Relaxed crystal structures

Ir2Cu3Ge2 (Ibam), relaxed in r2SCAN:
{"group": "Ibam", "cell": {"a": 6.441, "b": 11.65, "c": 4.96}, "sites": [["Cu", "4a", 0, 0, 0.25], ["Cu", "8g", 0, 0.2176, 0.25], ["Ge", "8j", 0.222, 0.3783, 0], ["Ir", "8j", 0.162, 0.5947, 0]]}

Pd2Pt3Al2 (Ibam), relaxed in r2SCAN:
{"group": "Ibam", "cell": {"a": 6.25, "b": 12.109, "c": 5.518}, "sites": [["Pt", "4a", 0, 0, 0.25], ["Pt", "8g", 0, 0.2316, 0.25], ["Al", "8j", 0.2335, 0.3742, 0], ["Pd", "8j", 0.1568, 0.5846, 0]]}

Pt3Cu2Ga2 (Ibam), relaxed in r2SCAN:
{"group": "Ibam", "cell": {"a": 5.967, "b": 12.023, "c": 5.662}, "sites": [["Pt", "4a", 0, 0, 0.25], ["Pt", "8g", 0, 0.2414, 0.25], ["Ga", "8j", 0.225, 0.3822, 0], ["Cu", "8j", 0.2003, 0.6039, 0]]}

Ir2Cu2Zn3 (Ibam), relaxed in r2SCAN:
{"group": "Ibam", "cell": {"a": 6.147, "b": 11.329, "c": 5.397}, "sites": [["Zn", "4a", 0, 0, 0.25], ["Zn", "8g", 0, 0.2304, 0.25], ["Ir", "8j", 0.2078, 0.3896, 0], ["Cu", "8j", 0.2131, 0.6176, 0]]}

Li2Pt3Cu2 (Ibam), relaxed in r2SCAN:
{"group": "Ibam", "cell": {"a": 5.856, "b": 12.037, "c": 5.551}, "sites": [["Pt", "4a", 0, 0, 0.25], ["Pt", "8g", 0, 0.2396, 0.25], ["Cu", "8j", 0.2255, 0.3815, 0], ["Li", "8j", 0.2064, 0.6097, 0]]}
